Relaxed crystal structures

Y8NbPd7Bi8 (F-43m), relaxed in r2SCAN:
{"group": "F-43m", "cell": {"a": 13.483}, "sites": [["Y", "16e", 0.1308, 0.1308, 0.1308], ["Y", "16e", 0.6258, 0.6258, 0.6258], ["Nb", "4a", 0, 0, 0], ["Pd", "4b", 0.5, 0.5, 0.5], ["Pd", "24g", 0.5003, 0.25, 0.25], ["Bi", "16e", 0.3766, 0.3766, 0.3766], ["Bi", "16e", 0.8747, 0.8747, 0.8747]]}

Y7HfPd8Bi8 (F-43m), relaxed in r2SCAN:
{"group": "F-43m", "cell": {"a": 13.324}, "sites": [["Y", "4a", 0, 0, 0], ["Y", "24g", 0, 0.25, 0.25], ["Hf", "4b", 0.5, 0.5, 0.5], ["Pd", "16e", 0.1251, 0.1251, 0.1251], ["Pd", "16e", 0.6182, 0.6182, 0.6182], ["Bi", "4c", 0.25, 0.25, 0.25], ["Bi", "4d", 0.75, 0.75, 0.75], ["Bi", "24f", 0.2502, 0, 0]]}

Y7Pd8PtBi8 (R3m), relaxed in r2SCAN:
{"group": "R3m", "cell": {"a": 9.404, "c": 23.383}, "sites": [["Y", "3a", 0, 0, 0], ["Y", "9b", 0.1641, 0.8359, 0.3358], ["Y", "9b", 0.1643, 0.8357, 0.8383], ["Pd", "3a", 0, 0, 0.1302], ["Pd", "3a", 0, 0, 0.6328], ["Pd", "9b", 0.1637, 0.8363, 0.9603], ["Pd", "9b", 0.1681, 0.8319, 0.4602], ["Pt", "3a", 0, 0, 0.4346], ["Bi", "3a", 0, 0, 0.2527], ["Bi", "3a", 0, 0, 0.7532], ["Bi", "9b", 0.1605, 0.8395, 0.5845], ["Bi", "9b", 0.165, 0.835, 0.0844]]}

Y8Pd7AgBi8 (F-43m), relaxed in r2SCAN:
{"group": "F-43m", "cell": {"a": 13.42}, "sites": [["Y", "16e", 0.1247, 0.1247, 0.1247], ["Y", "16e", 0.6281, 0.6281, 0.6281], ["Pd", "4a", 0, 0, 0], ["Pd", "24g", 0.5005, 0.25, 0.25], ["Ag", "4b", 0.5, 0.5, 0.5], ["Bi", "16e", 0.3737, 0.3737, 0.3737], ["Bi", "16e", 0.8755, 0.8755, 0.8755]]}

Y7Pd8AuBi8 (F-43m), relaxed in r2SCAN:
{"group": "F-43m", "cell": {"a": 13.352}, "sites": [["Y", "4a", 0, 0, 0], ["Y", "24g", 0, 0.25, 0.25], ["Pd", "16e", 0.1248, 0.1248, 0.1248], ["Pd", "16e", 0.6246, 0.6246, 0.6246], ["Au", "4b", 0.5, 0.5, 0.5], ["Bi", "4c", 0.25, 0.25, 0.25], ["Bi", "4d", 0.75, 0.75, 0.75], ["Bi", "24f", 0.2516, 0, 0]]}

Y8RhPd8Bi7 (F-43m), relaxed in r2SCAN:
{"group": "F-43m", "cell": {"a": 13.312}, "sites": [["Y", "4a", 0, 0, 0], ["Y", "4b", 0.5, 0.5, 0.5], ["Y", "24g", 0.0061, 0.25, 0.25], ["Rh", "4c", 0.25, 0.25, 0.25], ["Pd", "16e", 0.125, 0.125, 0.125], ["Pd", "16e", 0.6252, 0.6252, 0.6252], ["Bi", "4d", 0.75, 0.75, 0.75], ["Bi", "24f", 0.2515, 0, 0]]}
